Relaxed point defects in Sr3Sc2Zn2As2O5 (I4/mmm)

Each is one defect in a periodic cell, named by the atoms that it adds and removes. Nearby atoms may have rearranged, and its site needn't be the most stable one. Unless it was free, the lattice is the bulk crystal's, which may come from another functional.

O in place of one Sc atom (As18O46Sc17Sr27Zn18, charge -5), loosely relaxed in r2SCAN:
126
Lattice="12.3471 0 0 0 12.3471 0 6.1735 6.1735 13.6339" pbc="T T T"
Sr 1.769 1.776 0.049
O 4.292 4.282 0.016
O 8.059 4.283 0.015
O 4.291 8.071 0.014
O 8.059 8.072 0.013
Sr 10.568 1.774 0.059
Sr 1.767 10.567 0.057
Sr 10.569 10.567 0.067
Sr 6.172 6.175 0.193
O 12.348 2.286 1.714
O 12.348 10.073 1.733
O 2.283 12.349 1.71
O 10.071 12.348 1.73
Sc 12.347 4.263 1.862
Sc 12.347 8.091 1.868
Sc 4.263 12.347 1.861
Sc 8.089 12.346 1.868
Sc 4.109 4.107 1.997
Sc 8.24 4.107 1.998
Sc 4.109 8.246 1.997
Sc 8.239 8.245 1.998
O 4.173 2.064 2.188
O 8.179 2.064 2.183
O 2.064 4.178 2.185
O 10.284 4.176 2.187
O 2.065 8.176 2.18
O 10.283 8.176 2.182
O 4.165 10.288 2.197
O 8.186 10.286 2.196
O 6.174 4.143 2.325
O 4.144 6.177 2.315
O 8.205 6.176 2.318
O 6.174 8.21 2.326
O 12.347 6.176 2.582
O 6.175 12.348 2.581
Sr 1.803 1.806 3.375
Sr 10.556 1.802 3.379
Sr 1.799 10.558 3.381
Sr 10.558 10.558 3.386
O 12.37 12.37 3.518
Sr 6.175 2.079 3.777
Sr 2.079 6.178 3.778
Sr 6.174 6.176 3.781
Sr 10.268 6.177 3.78
Sr 6.174 10.272 3.779
As 4.101 4.106 5.315
As 8.243 4.102 5.319
As 4.1 8.247 5.318
As 8.245 8.246 5.319
As 12.348 4.002 5.353
As 12.344 8.352 5.357
As 3.998 12.35 5.353
As 8.348 12.346 5.361
As 12.342 12.345 5.478
Zn 6.169 4.109 6.828
Zn 10.297 4.065 6.815
Zn 14.395 4.067 6.816
Zn 4.109 6.173 6.829
Zn 8.235 6.173 6.83
Zn 12.342 6.176 6.75
Zn 6.17 8.236 6.829
Zn 10.296 8.277 6.825
Zn 14.392 8.281 6.82
Zn 4.062 10.3 6.817
Zn 8.274 10.297 6.827
Zn 6.17 12.343 6.753
Zn 4.066 14.397 6.815
Zn 8.278 14.394 6.821
Zn 12.338 10.422 7.044
Zn 10.42 12.34 7.046
Zn 14.277 12.34 7.025
Zn 12.339 14.279 7.025
As 10.273 6.169 8.309
As 14.415 6.171 8.307
As 6.167 10.274 8.311
As 6.169 14.418 8.309
As 6.171 6.174 8.387
As 10.198 10.2 8.474
As 14.483 10.205 8.464
As 10.203 14.486 8.465
As 14.478 14.476 8.454
Sr 12.344 8.262 9.842
Sr 8.264 12.344 9.846
Sr 16.425 12.345 9.841
Sr 12.346 16.429 9.835
Sr 12.342 12.343 9.874
Sr 8.249 8.249 9.993
Sr 16.438 8.251 9.984
Sr 8.251 16.442 9.988
Sr 16.434 16.438 9.98
O 12.346 6.171 11.06
O 6.171 12.347 11.058
O 12.345 10.277 11.336
O 10.279 12.346 11.34
O 14.408 12.346 11.335
O 12.345 14.414 11.332
O 16.452 14.363 11.45
O 14.36 16.452 11.449
Sc 6.169 6.169 11.539
O 8.282 6.171 11.48
O 16.407 6.171 11.466
O 10.326 8.236 11.46
O 14.362 8.237 11.458
O 6.168 8.284 11.478
O 8.236 10.326 11.46
O 16.454 10.326 11.453
O 8.237 14.364 11.455
O 6.168 16.407 11.464
O 10.329 16.454 11.451
Sc 14.306 6.171 11.643
Sc 6.171 14.306 11.65
Sc 10.388 6.171 11.65
Sc 10.305 10.306 11.678
Sc 14.385 10.308 11.675
Sc 6.17 10.391 11.656
Sc 10.305 14.387 11.673
Sc 14.384 14.384 11.671
O 6.164 6.166 13.424
O 10.842 6.167 13.561
O 13.88 6.165 13.562
Sr 12.351 8.332 13.577
O 6.171 10.848 13.564
Sr 8.334 12.353 13.584
Sr 16.357 12.354 13.583
O 6.171 13.875 13.564
Sr 12.349 16.36 13.566

As in place of one O atom (As19O44Sc18Sr27Zn18, charge -1), loosely relaxed in r2SCAN:
126
Lattice="12.3471 0 0 0 12.3471 0 6.1735 6.1735 13.6339" pbc="T T T"
O 8.049 0.053 -0.001
O 12.345 5.134 0.03
O 12.343 11.343 0.034
Sr 6.172 6.156 0.092
Sr 6.17 10.313 0.095
Sr 6.166 2.053 0.269
As 12.342 2.061 1.214
Sc 12.346 4.485 1.88
Sc 12.344 11.984 1.887
Sc 4.108 4.153 1.995
Sc 8.234 4.154 1.996
Sc 4.181 8.233 1.952
Sc 8.162 8.232 1.951
Sc 12.346 8.229 1.957
Sc 4.105 12.309 1.996
Sc 8.239 12.308 1.997
O 8.302 2.059 2.146
O 2.113 8.23 2.055
O 10.231 8.228 2.053
O 4.043 2.058 2.154
O 4.239 6.187 2.176
O 8.105 6.187 2.182
O 4.238 10.277 2.181
O 8.108 10.276 2.184
O 6.172 4.035 2.315
O 2.077 4.328 2.278
O 10.267 4.33 2.273
O 2.075 12.142 2.288
O 10.268 12.144 2.293
O 6.173 12.427 2.313
O 6.172 8.233 2.405
O 12.347 6.351 2.667
O 12.346 10.11 2.659
Sr 2.005 2.061 3.583
Sr 10.335 2.06 3.587
Sr 6.172 2.057 3.795
Sr 2.115 6.242 3.789
Sr 6.17 6.166 3.781
Sr 10.23 6.242 3.788
Sr 2.114 10.22 3.787
Sr 10.231 10.22 3.786
Sr 6.171 10.299 3.783
As 4.099 4.107 5.29
As 8.242 4.107 5.287
As 12.343 4.097 5.327
As 4.107 8.229 5.325
As 8.235 8.231 5.323
As 4.103 12.355 5.289
As 8.241 12.357 5.291
As 12.348 12.361 5.33
As 12.343 8.234 5.433
Zn 6.17 4.113 6.801
Zn 10.287 4.107 6.815
Zn 14.398 4.107 6.816
Zn 4.114 6.159 6.824
Zn 8.226 6.16 6.822
Zn 6.17 8.232 6.823
Zn 4.12 10.301 6.822
Zn 8.231 10.301 6.824
Zn 6.173 12.353 6.806
Zn 10.29 12.36 6.813
Zn 14.404 12.36 6.814
Zn 4.105 14.402 6.808
Zn 8.243 14.405 6.809
Zn 12.346 14.403 6.828
Zn 12.343 6.162 6.856
Zn 10.266 8.234 6.898
Zn 14.422 8.234 6.896
Zn 12.347 10.302 6.862
As 6.172 6.179 8.313
As 6.174 10.284 8.315
As 6.172 14.408 8.312
As 14.438 14.406 8.346
As 10.247 6.161 8.365
As 14.437 6.161 8.363
As 10.252 10.307 8.368
As 14.444 10.307 8.365
As 10.256 14.406 8.35
Sr 12.346 12.343 9.828
Sr 12.347 16.469 9.83
Sr 12.347 8.23 9.873
Sr 8.224 12.32 9.905
Sr 16.469 12.32 9.904
Sr 8.22 16.491 9.906
Sr 16.471 16.492 9.905
Sr 8.156 8.231 9.981
Sr 16.534 8.229 9.985
O 12.347 6.156 11.244
O 12.346 10.307 11.238
O 6.173 12.358 11.173
O 12.346 14.406 11.169
O 6.172 16.45 11.184
O 6.175 8.233 11.407
O 10.276 8.231 11.364
O 14.416 8.232 11.369
O 10.293 12.349 11.418
O 14.398 12.349 11.412
O 10.292 16.462 11.416
O 14.401 16.461 11.414
O 8.264 14.405 11.531
O 16.429 14.404 11.536
O 8.233 6.164 11.579
Sc 10.342 6.154 11.636
Sc 14.351 6.153 11.636
O 16.459 6.163 11.575
O 8.235 10.302 11.581
Sc 10.344 10.308 11.633
Sc 14.348 10.309 11.632
O 16.458 10.304 11.581
Sc 6.173 14.4 11.608
Sc 10.361 14.406 11.61
Sc 14.331 14.405 11.611
Sc 6.172 6.127 11.909
Sc 6.173 10.34 11.908
Sr 8.725 8.232 13.467
Sr 15.967 8.236 13.478
Sr 8.334 12.491 13.526
Sr 16.353 12.483 13.528
Sr 8.308 16.298 13.525
Sr 16.381 16.296 13.524
O 10.472 6.227 13.632
O 10.468 10.241 13.631
O 14.224 10.247 13.631
O 6.178 14.42 13.593
O 10.538 14.405 13.6
O 14.148 14.402 13.6

As in place of one Sr atom (As19O45Sc18Sr26Zn18, charge +1), loosely relaxed in r2SCAN:
126
Lattice="12.3471 0 0 0 12.3471 0 6.1735 6.1735 13.6339" pbc="T T T"
O 0.023 0.016 0.006
O 12.31 3.986 0.013
O 12.31 8.349 0.012
Sr 6.171 1.942 0.112
Sr 1.912 2.031 0.067
Sr 10.327 2.103 0.063
Sr 10.315 10.227 0.061
Sr 1.91 10.318 0.067
Sr 6.168 10.398 0.117
Sr 2.029 6.173 0.173
Sr 6.13 6.17 0.237
Sr 10.318 6.173 0.17
Sc 4.099 4.138 1.973
Sc 8.24 4.137 1.977
Sc 12.337 4.102 2.014
Sc 4.099 8.209 1.975
Sc 8.24 8.211 1.98
Sc 12.338 8.243 2.013
Sc 4.128 12.348 1.974
Sc 8.211 12.347 1.981
Sc 12.329 12.348 2
O 4.126 2.075 2.143
O 8.221 2.072 2.144
O 6.172 4.142 2.128
O 12.336 6.172 2.109
O 6.172 8.207 2.124
O 4.127 10.274 2.146
O 2.07 12.347 2.125
O 12.349 2.047 2.238
O 2.045 4.124 2.223
O 2.045 8.223 2.224
O 8.22 10.277 2.153
O 12.351 10.302 2.227
O 10.267 12.349 2.153
O 10.291 4.114 2.257
O 4.105 6.174 2.337
O 8.242 6.175 2.302
O 10.292 8.234 2.257
O 6.17 12.347 2.323
Sr 2.071 2.059 3.735
Sr 6.17 2.073 3.738
Sr 10.269 2.058 3.749
Sr 2.071 10.29 3.735
Sr 6.17 10.276 3.742
Sr 10.27 10.292 3.747
Sr 2.055 6.174 3.782
Sr 6.172 6.175 3.777
Sr 10.284 6.174 3.785
As 4.13 4.117 5.274
As 8.21 4.118 5.274
As 12.346 4.116 5.283
As 4.13 8.231 5.275
As 8.212 8.229 5.272
As 12.347 8.236 5.286
As 4.09 12.349 5.297
As 8.245 12.348 5.299
As 12.344 12.347 5.286
Zn 6.169 4.11 6.814
Zn 10.276 4.092 6.802
Zn 14.413 4.089 6.801
Zn 4.113 6.174 6.799
Zn 8.231 6.173 6.799
Zn 12.349 6.174 6.802
Zn 6.173 8.237 6.812
Zn 10.276 8.253 6.801
Zn 14.413 8.254 6.805
Zn 4.096 10.274 6.816
Zn 8.245 10.272 6.813
Zn 12.348 10.32 6.846
Zn 6.17 12.346 6.781
Zn 4.095 14.42 6.814
Zn 8.244 14.421 6.812
Zn 12.346 14.377 6.843
Zn 10.32 12.344 6.869
Zn 14.365 12.344 6.869
As 6.173 6.174 8.332
As 10.277 6.174 8.311
As 14.414 6.172 8.312
As 6.172 10.288 8.316
As 10.288 10.266 8.324
As 14.399 10.269 8.326
As 6.173 14.405 8.317
As 10.289 14.425 8.321
As 14.4 14.423 8.324
Sr 12.345 8.248 9.832
Sr 8.217 12.345 9.831
Sr 16.474 12.346 9.826
Sr 12.346 16.448 9.83
Sr 8.248 8.228 9.917
Sr 16.445 8.226 9.904
Sr 8.247 16.467 9.918
Sr 16.447 16.468 9.903
As 12.335 12.349 10.478
O 10.403 12.348 11.071
O 14.323 12.348 11.113
O 12.345 6.175 11.192
O 6.181 8.225 11.389
O 8.234 10.312 11.389
O 16.459 10.293 11.354
O 6.165 12.345 11.441
O 8.233 14.382 11.385
O 16.461 14.402 11.354
O 6.181 16.469 11.401
O 8.279 6.174 11.489
O 16.41 6.175 11.467
O 10.423 8.3 11.497
O 14.27 8.294 11.486
O 12.349 10.779 11.489
O 12.35 13.916 11.496
O 10.421 16.394 11.488
O 14.275 16.4 11.474
Sc 6.158 6.175 11.657
Sc 10.352 6.172 11.665
Sc 14.339 6.172 11.658
Sc 6.166 10.3 11.661
Sc 10.228 10.327 11.67
Sc 14.468 10.329 11.658
Sc 6.167 14.392 11.66
Sc 10.227 14.368 11.67
Sc 14.469 14.367 11.656
O 14.544 10.482 13.624
O 10.217 10.574 13.625
O 10.212 14.128 13.626
O 14.556 14.233 13.624
O 10.565 18.517 13.63
O 14.142 18.514 13.631

As in place of one Sr atom (As19O45Sc18Sr26Zn18, charge -1), relaxed in r2SCAN:
126
Lattice="12.3471 0 0 0 12.3471 0 6.1735 6.1735 13.6339" pbc="T T T"
O 4.274 3.635 0.04
O 4.113 12.314 0.013
Sr 6.177 1.932 0.063
Sr 2.089 2.068 0.111
Sr 1.976 6.283 0.11
O 3.893 8.749 0.054
Sc 8.182 4.093 1.883
Sc 12.352 4.088 1.931
Sc 8.291 8.29 1.922
Sc 4.16 4.078 1.957
Sc 12.338 8.244 1.984
Sc 4.098 8.291 1.953
O 6.198 8.285 2.047
Sc 4.123 12.342 2.02
Sc 8.265 12.344 1.958
Sc 12.33 12.382 1.964
O 10.265 4.086 2.058
O 4.125 6.185 2.1
O 8.241 6.186 2.072
O 12.356 10.308 2.148
O 8.218 2.055 2.24
O 2.085 4.087 2.16
O 12.364 6.144 2.176
O 6.196 12.349 2.162
O 2.051 12.359 2.159
O 12.361 2.066 2.318
O 2.046 8.21 2.262
O 8.275 10.311 2.311
O 10.301 12.374 2.284
O 4.125 2.026 2.363
O 6.179 4.112 2.354
O 10.315 8.212 2.356
O 4.122 10.319 2.415
Sr 10.291 6.126 3.647
Sr 6.195 6.209 3.625
Sr 10.276 2.083 3.709
Sr 2.09 6.14 3.687
Sr 2.046 10.3 3.727
Sr 6.208 10.306 3.717
Sr 10.319 10.307 3.735
Sr 2.063 2.059 3.76
Sr 6.192 2.054 3.764
As 12.445 8.177 5.23
As 4.124 4.122 5.295
As 12.364 4.087 5.294
As 8.24 4.162 5.272
As 4.2 8.196 5.251
As 12.369 12.34 5.292
As 4.096 12.354 5.324
As 8.223 12.381 5.311
As 8.293 8.268 5.357
Zn 10.426 8.101 6.695
Zn 12.422 10.257 6.735
Zn 6.182 4.127 6.792
Zn 10.296 4.087 6.791
Zn 14.435 4.069 6.847
Zn 12.4 6.118 6.78
Zn 4.133 6.164 6.792
Zn 8.241 6.167 6.832
Zn 6.191 8.218 6.843
Zn 14.488 8.198 6.779
Zn 4.108 10.262 6.778
Zn 8.149 10.353 6.795
Zn 6.138 12.366 6.826
Zn 10.317 12.386 6.763
Zn 4.081 14.408 6.85
Zn 8.234 14.448 6.829
Zn 14.361 12.333 6.911
Zn 12.356 14.358 6.878
As 10.346 10.248 8.206
As 6.189 6.162 8.34
As 10.32 6.154 8.31
As 14.413 6.154 8.315
As 14.442 10.239 8.293
As 6.16 10.303 8.333
As 6.171 14.426 8.33
As 10.283 14.395 8.33
As 14.377 14.376 8.381
As 11.617 11.778 9.73
Sr 12.324 8.216 9.849
Sr 16.439 8.242 9.87
Sr 8.278 8.252 9.89
Sr 8.211 12.336 9.884
Sr 16.426 12.346 9.931
Sr 8.264 16.444 9.929
Sr 16.472 16.47 9.873
Sr 12.327 16.407 9.951
O 12.247 10.523 11.073
O 6.182 8.249 11.249
O 10.336 8.259 11.315
O 14.315 8.256 11.32
O 8.253 10.322 11.343
O 8.238 14.346 11.337
O 16.491 14.434 11.3
O 10.283 16.468 11.332
O 14.438 16.48 11.336
O 12.351 6.146 11.434
O 8.24 6.19 11.421
O 16.467 6.206 11.362
O 6.125 12.326 11.414
O 16.425 10.223 11.487
O 6.192 16.485 11.5
Sc 6.181 6.23 11.622
Sc 10.296 6.191 11.646
Sc 14.401 6.186 11.62
Sc 6.18 10.269 11.639
Sc 14.361 10.325 11.605
Sc 6.179 14.405 11.635
Sc 14.405 14.412 11.665
Sc 10.24 10.359 11.779
O 14.568 12.359 11.77
Sc 10.281 14.342 11.799
O 12.349 14.493 11.858
O 10.176 12.366 12.431
Sr 12.427 12.377 13.517
Sr 16.474 16.529 13.488
O 14.529 6.208 13.607
O 18.453 6.346 13.611
Sr 16.471 8.254 13.569
O 6.268 10.092 13.601
O 14.052 10.102 13.559
Sr 16.443 12.504 13.575
O 18.462 14.334 13.625
O 14.77 14.604 13.622
Sr 12.218 16.431 13.597
Sr 8.222 16.596 13.603

As in place of one Sr atom (As19O45Sc18Sr26Zn18, charge -3), loosely relaxed in r2SCAN:
126
Lattice="12.3471 0 0 0 12.3471 0 6.1735 6.1735 13.6339" pbc="T T T"
O 3.023 4.162 0.001
O 9.288 4.174 0.001
As 6.162 4.56 0.031
O 3.93 8.539 -0.001
O 8.324 8.609 0
Sr 6.167 10.076 0.013
Sr 2.086 10.304 0.04
Sr 10.254 10.259 0.014
O 4.116 12.16 -0.001
Sc 4.003 4.171 1.731
Sc 8.325 4.18 1.735
Sc 4.112 8.22 1.944
Sc 8.223 8.218 1.932
Sc 12.361 4.117 1.988
Sc 12.356 8.296 1.99
Sc 4.098 12.319 1.987
Sc 8.255 12.31 1.982
Sc 12.343 12.323 1.986
O 4.086 2.079 2.094
O 8.26 2.079 2.077
O 12.349 6.212 2.052
O 12.35 2.038 2.155
O 6.166 4.166 2.225
O 6.166 8.335 2.229
O 10.299 8.287 2.199
O 2.056 12.331 2.219
O 10.29 12.329 2.234
O 6.175 12.378 2.198
O 3.988 6.192 2.269
O 8.346 6.195 2.287
O 2.049 8.284 2.264
O 4.107 10.296 2.347
O 8.236 10.292 2.376
O 12.351 10.311 2.36
O 2.009 4.111 2.509
O 10.344 4.122 2.48
Sr 6.172 6.173 3.534
Sr 6.177 2.152 3.594
Sr 2.081 2.068 3.72
Sr 10.265 2.076 3.706
Sr 2.049 6.186 3.739
Sr 10.297 6.185 3.733
Sr 2.068 10.291 3.769
Sr 6.173 10.302 3.752
Sr 10.277 10.287 3.762
As 4.136 4.137 5.342
As 8.21 4.132 5.341
As 12.347 4.134 5.347
As 4.125 8.223 5.294
As 8.226 8.228 5.295
As 12.342 8.22 5.282
As 4.122 12.385 5.277
As 8.224 12.394 5.276
As 12.344 12.381 5.267
Zn 6.171 4.136 6.842
Zn 10.286 4.128 6.831
Zn 14.407 4.126 6.835
Zn 4.123 6.196 6.836
Zn 8.226 6.196 6.83
Zn 12.347 6.202 6.846
Zn 6.171 8.229 6.802
Zn 10.291 8.251 6.809
Zn 14.403 8.251 6.806
Zn 4.113 10.299 6.793
Zn 8.235 10.302 6.792
Zn 12.346 10.311 6.787
Zn 6.173 12.378 6.788
Zn 10.294 12.371 6.795
Zn 14.398 12.37 6.799
Zn 4.121 14.422 6.819
Zn 8.229 14.425 6.822
Zn 12.347 14.401 6.826
As 6.171 10.309 8.281
As 10.307 10.312 8.287
As 14.389 10.31 8.287
As 6.169 14.396 8.349
As 10.295 14.4 8.328
As 14.402 14.397 8.33
As 6.175 6.206 8.359
As 10.297 6.216 8.355
As 14.396 6.218 8.351
Sr 8.255 8.244 9.908
Sr 16.429 8.252 9.917
Sr 8.233 12.357 9.886
Sr 16.466 12.362 9.901
Sr 8.244 16.465 9.866
Sr 12.348 16.474 9.88
Sr 16.448 16.458 9.866
Sr 12.351 8.325 10.032
Sr 12.337 12.347 10.098
O 8.188 10.285 11.132
O 16.509 10.295 11.156
O 14.412 16.464 11.249
O 6.174 16.483 11.25
O 10.282 16.467 11.27
O 8.228 6.17 11.398
O 12.347 6.207 11.425
O 16.463 6.164 11.39
O 12.338 10.337 11.39
O 10.158 12.364 11.382
O 14.513 12.366 11.351
O 8.225 14.445 11.359
O 12.344 14.508 11.402
O 16.477 14.455 11.43
O 6.168 8.212 11.472
Sc 6.171 6.143 11.636
Sc 10.268 6.137 11.645
Sc 14.429 6.132 11.648
O 10.26 8.249 11.551
O 14.429 8.25 11.568
Sc 6.184 10.292 11.63
O 6.18 12.386 11.575
Sc 6.185 14.477 11.638
Sc 10.29 14.4 11.687
Sc 14.399 14.393 11.701
Sc 10.196 10.343 11.911
Sc 14.478 10.355 11.909
Sr 12.358 7.708 13.627
Sr 8.124 8.164 13.608
Sr 16.609 8.222 13.616
O 18.481 10.228 13.626
Sr 16.691 12.413 13.617
Sr 8.144 12.515 13.613
O 6.231 14.617 13.631
O 14.385 18.285 13.632
O 6.182 18.399 13.628

As in place of one Sr atom (As19O45Sc18Sr26Zn18, charge -5), relaxed in r2SCAN:
126
Lattice="12.3471 0 0 0 12.3471 0 6.1735 6.1735 13.6339" pbc="T T T"
O 3.868 3.539 0.046
O 8.657 3.898 0.017
O 8.766 8.445 0.018
Sr 6.01 2.133 0.065
Sr 10.195 6.176 0.064
Sr 1.907 6.265 0.082
O 3.826 8.712 0.069
Sr 5.906 10.273 0.087
Sc 4.03 4.08 1.914
O 6.142 4.108 1.929
O 8.241 6.203 1.921
Sc 4.031 8.282 1.948
Sc 8.285 8.303 1.921
Sc 8.241 12.359 1.935
Sc 12.326 12.358 1.938
Sc 8.256 4.093 1.953
Sc 12.319 4.104 1.967
O 6.158 8.294 2.002
Sc 12.31 8.27 1.981
Sc 4.063 12.375 2.005
O 6.162 12.362 2.145
O 12.297 2.059 2.217
O 4.019 6.184 2.168
O 12.329 6.184 2.178
O 12.307 10.316 2.23
O 2.02 12.375 2.249
O 8.215 2.05 2.271
O 2.003 4.12 2.31
O 10.295 4.136 2.348
O 1.997 8.237 2.332
O 8.229 10.33 2.286
O 10.286 12.377 2.266
O 4.113 2.046 2.421
O 10.3 8.235 2.404
O 4.108 10.34 2.38
Sr 6.116 6.212 3.5
Sr 6.173 2.061 3.735
Sr 2.018 6.174 3.741
Sr 2.012 10.316 3.739
Sr 6.169 10.319 3.716
Sr 2.006 2.068 3.752
Sr 10.252 2.074 3.794
Sr 10.284 6.176 3.752
Sr 10.277 10.33 3.759
As 8.043 4.291 4.975
As 8.128 8.191 5.118
As 4.095 4.147 5.254
As 12.3 4.114 5.332
As 4.107 8.214 5.257
As 12.33 8.247 5.315
As 4.078 12.351 5.336
As 8.204 12.373 5.303
As 12.324 12.369 5.33
Zn 8.236 6.145 6.644
Zn 6.223 4.101 6.671
Zn 6.176 8.201 6.735
Zn 10.187 8.232 6.741
Zn 8.252 10.195 6.696
Zn 10.109 3.95 6.798
Zn 14.392 4.097 6.801
Zn 4.129 6.164 6.79
Zn 12.312 6.164 6.811
Zn 14.392 8.252 6.822
Zn 4.077 10.274 6.818
Zn 6.184 12.362 6.796
Zn 4.12 14.436 6.816
Zn 12.313 10.341 6.9
Zn 10.248 12.33 6.859
Zn 14.307 12.366 6.925
Zn 12.296 14.416 6.921
Zn 8.473 14.518 6.884
As 6.229 6.15 8.272
As 10.262 6.127 8.251
As 14.398 6.173 8.31
As 10.237 10.205 8.26
As 6.19 10.263 8.263
As 6.253 14.426 8.258
As 14.449 14.424 8.339
As 14.393 10.29 8.353
As 10.593 14.011 8.667
Sr 16.488 8.232 9.83
Sr 8.307 8.269 9.844
Sr 8.233 12.31 9.815
Sr 8.374 16.335 9.828
Sr 16.494 16.443 9.81
Sr 16.415 12.355 9.923
Sr 12.335 8.327 9.974
Sr 12.355 16.383 9.996
As 11.717 12.375 10.053
O 16.51 10.243 11.246
O 16.519 14.455 11.25
O 16.511 6.153 11.302
O 10.282 8.235 11.312
O 14.477 8.219 11.289
O 8.271 10.349 11.346
O 6.156 12.339 11.333
O 14.486 16.476 11.301
O 8.255 6.163 11.406
O 12.372 6.182 11.396
O 6.252 8.232 11.377
O 8.289 14.293 11.379
O 6.272 16.447 11.388
O 10.303 16.455 11.377
Sc 6.199 6.168 11.558
Sc 10.311 6.183 11.615
Sc 14.428 6.18 11.606
Sc 6.183 10.303 11.611
Sc 6.191 14.38 11.601
Sc 14.445 10.277 11.72
Sc 14.427 14.416 11.744
Sc 10.337 10.451 11.802
Sc 10.402 14.186 11.797
O 14.639 12.346 11.869
O 12.404 10.097 12.019
O 12.435 14.634 12.194
O 10.194 12.31 12.7
Sr 8.188 8.188 13.425
Sr 8.217 16.479 13.371
Sr 12.528 12.329 13.515
Sr 16.485 16.546 13.481
O 10.234 6.197 13.629
O 14.635 6.2 13.59
O 18.47 6.182 13.571
Sr 16.474 8.189 13.604
O 18.494 10.269 13.604
O 6.178 14.42 13.608

As in place of one Sr atom (As19O45Sc18Sr26Zn18, charge -2, atomic moments summing to 0.6 μB), loosely relaxed in r2SCAN:
126
Lattice="12.3471 0 0 0 12.3471 0 6.1735 6.1735 13.6339" pbc="T T T"
O 9.273 4.136 -0.001
As 6.159 4.725 0.02
O 3.938 8.523 -0.001
O 8.326 8.588 -0.001
Sr 6.176 10.104 0.004
Sr 2.088 10.296 0.027
Sr 10.25 10.26 0.009
Sc 3.95 4.167 1.755
Sc 8.38 4.173 1.761
Sc 4.117 8.228 1.946
Sc 8.224 8.221 1.934
Sc 12.36 4.115 1.986
O 12.351 6.209 2.047
Sc 12.353 8.295 1.991
Sc 4.104 12.318 1.985
Sc 8.246 12.313 1.98
Sc 12.344 12.318 1.987
O 4.096 2.089 2.07
O 8.243 2.089 2.07
O 6.166 4.154 2.077
O 12.35 2.037 2.159
O 3.999 6.184 2.247
O 6.169 8.306 2.236
O 10.297 8.279 2.203
O 2.061 12.337 2.199
O 10.285 12.336 2.207
O 6.173 12.399 2.212
O 8.331 6.184 2.27
O 2.052 8.278 2.251
O 4.116 10.297 2.337
O 8.229 10.294 2.357
O 12.35 10.309 2.358
O 2.007 4.116 2.519
O 10.346 4.127 2.49
Sr 6.168 6.16 3.542
Sr 6.171 2.156 3.593
Sr 2.073 2.057 3.725
Sr 10.272 2.066 3.71
Sr 2.047 6.199 3.747
Sr 10.298 6.2 3.74
Sr 2.072 10.292 3.762
Sr 6.174 10.291 3.751
Sr 10.275 10.287 3.754
As 4.137 4.135 5.327
As 8.209 4.134 5.326
As 12.349 4.134 5.344
As 4.122 8.224 5.297
As 8.228 8.228 5.299
As 12.344 8.225 5.289
As 4.12 12.382 5.275
As 8.224 12.391 5.274
As 12.345 12.375 5.27
Zn 6.17 4.135 6.837
Zn 10.289 4.129 6.827
Zn 14.405 4.127 6.831
Zn 4.124 6.193 6.831
Zn 8.226 6.194 6.827
Zn 12.347 6.203 6.849
Zn 6.171 8.228 6.803
Zn 10.293 8.25 6.814
Zn 14.402 8.251 6.813
Zn 4.116 10.299 6.798
Zn 8.235 10.302 6.799
Zn 12.346 10.31 6.793
Zn 6.174 12.379 6.785
Zn 10.295 12.365 6.802
Zn 14.397 12.367 6.804
Zn 4.121 14.421 6.812
Zn 8.229 14.425 6.815
Zn 12.347 14.399 6.826
As 6.172 10.31 8.284
As 10.315 10.306 8.306
As 14.385 10.307 8.301
As 6.171 14.399 8.343
As 10.294 14.399 8.327
As 14.402 14.398 8.33
As 6.177 6.199 8.358
As 10.295 6.214 8.357
As 14.398 6.216 8.355
Sr 8.247 8.232 9.906
Sr 16.442 8.238 9.911
Sr 8.227 12.371 9.88
Sr 16.47 12.371 9.896
Sr 8.245 16.464 9.873
Sr 12.349 16.466 9.882
Sr 16.447 16.461 9.874
Sr 12.347 8.328 10.033
Sr 12.338 12.329 10.094
O 8.185 10.29 11.115
O 16.516 10.296 11.144
O 6.173 16.482 11.259
O 10.291 16.47 11.285
O 14.405 16.467 11.27
O 8.234 6.171 11.422
O 12.346 6.229 11.417
O 16.458 6.17 11.419
O 10.171 12.359 11.395
O 14.502 12.358 11.365
O 8.226 14.443 11.376
O 16.473 14.45 11.426
O 12.344 14.479 11.394
O 6.171 8.211 11.471
O 12.34 10.321 11.544
Sc 6.171 6.141 11.636
Sc 10.276 6.14 11.646
Sc 14.42 6.137 11.648
O 10.27 8.26 11.568
O 14.416 8.262 11.57
Sc 6.186 10.29 11.635
O 6.18 12.384 11.582
Sc 6.181 14.475 11.638
Sc 10.292 14.406 11.685
Sc 14.399 14.397 11.697
Sc 10.135 10.341 11.879
Sc 14.542 10.349 11.875
Sr 12.354 7.746 13.627
Sr 8.111 8.123 13.617
Sr 16.627 8.182 13.619
O 18.475 10.219 13.628
O 9.205 10.307 13.632
Sr 16.7 12.415 13.618
Sr 8.13 12.532 13.622
O 6.22 14.616 13.632
O 10.332 18.35 13.632
O 14.336 18.312 13.631
O 6.182 18.409 13.629
